Relaxed point defects in SbCd2Li3O6 (C2/m)

Each is one defect in a periodic cell, named by the atoms that it adds and removes. Nearby atoms may have rearranged, and its site needn't be the most stable one. Unless it was free, the lattice is the bulk crystal's, which may come from another functional.

One interstitial H atom (Cd12HLi18O36Sb6, charge +1), loosely relaxed in r2SCAN:
73
Lattice="-8.2726 -4.9125 0.0019 -8.2726 4.9125 0.0019 3.4762 0 -9.9221" pbc="T T T"
Cd -2.007 -3.226 -9.883
Sb -7.46 -0.002 -9.893
Sb -1.979 0 -9.879
Cd -2.014 3.224 -9.888
O 1.884 -0.001 -8.824
O -3.969 -3.512 -8.741
O -6.705 -1.433 -8.73
O -1.171 -1.417 -8.673
O -3.615 0.001 -8.742
O -6.702 1.438 -8.737
O -1.163 1.422 -8.68
O -3.974 3.517 -8.741
O -9.075 -0.004 -8.6
H -8.637 0.001 -7.681
Li -5.645 -3.542 -7.501
Li -5.593 0 -7.458
Li -5.645 3.543 -7.497
Li -8.382 -2.088 -7.427
Li -2.922 -1.375 -7.397
Li -11.349 0.001 -7.386
Li -0.158 0 -7.438
Li -2.924 1.379 -7.4
Li -8.386 2.092 -7.404
O -7.753 0.006 -6.27
O -7.384 -3.5 -6.234
O -10.138 -1.442 -6.178
O -4.586 -1.4 -6.159
O -13.212 0.001 -6.171
O -10.133 1.442 -6.184
O -4.582 1.399 -6.163
O -7.391 3.5 -6.228
O -2.167 0.002 -6.081
Cd -6.573 -1.652 -5.036
Sb -9.322 0.003 -5.044
Sb 1.703 0.004 -5.027
Cd -6.565 1.656 -5.032
Cd -9.339 -3.238 -4.892
Cd -3.811 -3.238 -4.947
Sb -3.815 0.003 -4.946
Cd -9.345 3.243 -4.886
Cd -3.817 3.241 -4.943
O -5.797 -3.498 -3.831
O -8.509 -1.38 -3.823
O -10.924 0.003 -3.824
O -5.468 0 -3.81
O 0.098 0.003 -3.835
O -8.505 1.389 -3.824
O -5.803 3.509 -3.826
O -3.045 -1.397 -3.729
O -3.04 1.406 -3.731
Li -7.335 0 -2.561
Li -7.375 -3.551 -2.521
Li -10.138 -1.319 -2.516
Li -4.684 -1.338 -2.481
Li -1.899 0.002 -2.498
Li -10.14 1.321 -2.515
Li -4.68 1.334 -2.483
Li -7.378 3.558 -2.518
Li -13.005 0.003 -2.434
O -8.986 -3.508 -1.248
O -6.24 -1.405 -1.159
O -14.827 0 -1.154
O -9.363 -0.001 -1.179
O -3.856 -0.002 -1.153
O -6.236 1.397 -1.166
O -8.989 3.504 -1.242
O -11.824 -1.374 -1.119
O -11.821 1.367 -1.123
Cd -10.963 -3.247 -0.091
Cd -10.971 3.246 -0.087
Cd -8.22 -1.672 -0.027
Sb -16.498 0.004 -0.032
Cd -8.213 1.669 -0.03

One interstitial H atom (Cd12HLi18O36Sb6, charge -1), loosely relaxed in r2SCAN:
73
Lattice="-8.2726 -4.9125 0.0019 -8.2726 4.9125 0.0019 3.4762 0 -9.9221" pbc="T T T"
Sb -4.836 -4.862 -9.851
Cd -4.819 1.709 -9.841
O -1.299 -1.44 -8.877
O -1.305 1.452 -8.853
O -9.223 0.025 -8.772
O -3.684 -0.025 -8.812
O -4.02 -3.405 -8.699
O -6.811 -1.367 -8.75
O 1.803 0.086 -8.717
O -6.825 1.445 -8.715
O -4.022 3.58 -8.676
Li -3.287 -1.642 -7.608
H -1.405 -0.746 -7.526
Li -2.815 1.217 -7.474
Li -8.428 -1.336 -7.438
Li -11.101 -0.025 -7.417
Li -5.829 0.053 -7.363
Li 0.298 0.134 -7.362
Li -8.458 1.329 -7.437
Li -5.593 -3.456 -7.343
Li -5.518 3.362 -7.286
O -1.62 -0.251 -6.683
O -4.696 1.533 -6.303
O -4.646 -1.473 -6.197
O -10.045 -1.441 -6.16
O -10.077 1.359 -6.185
O -7.281 -3.482 -6.083
O -13.147 0.022 -6.06
O -7.656 -0.006 -6.13
O -7.243 3.52 -6.118
Cd -1.053 -1.658 -4.99
Sb -9.288 -0.011 -4.955
Sb -3.733 0.02 -5.003
Cd -3.777 3.192 -4.966
Cd -3.766 -3.221 -4.931
Cd -6.529 -1.656 -4.881
Sb -14.779 -0.001 -4.892
Cd -1.08 1.611 -4.941
Cd -6.531 1.679 -4.928
O -10.926 0.001 -3.809
O -5.336 0.032 -3.823
O 0.094 -0.005 -3.785
O -8.505 1.419 -3.785
O -5.746 -3.511 -3.687
O -8.493 -1.388 -3.749
O -5.743 3.519 -3.684
O -2.921 -1.568 -3.619
O -2.863 1.716 -3.49
Li -10.35 -1.545 -2.591
Li -10.276 1.515 -2.554
Li -7.441 -3.55 -2.474
Li -4.601 -1.355 -2.521
Li -12.832 -0.015 -2.533
Li -1.943 0.033 -2.483
Li -7.606 0.06 -2.457
Li -4.605 1.431 -2.532
Li -7.442 3.546 -2.444
O -6.356 -1.382 -1.28
O -6.385 1.434 -1.254
O -9.071 -3.489 -1.163
O -11.862 -1.346 -1.198
O -3.908 0.023 -1.202
O -9.421 0.085 -1.153
O -11.845 1.438 -1.212
O -14.98 0.025 -1.122
O -9.081 3.542 -1.117
Cd -11.067 -3.201 -0.05
Cd -5.547 -3.235 -0.1
Cd -8.337 -1.622 -0.092
Sb -5.565 0.024 -0.098
Cd -2.77 -1.632 -0.004
Sb -11.063 0.049 -0.016
Cd -5.562 3.274 -0.036
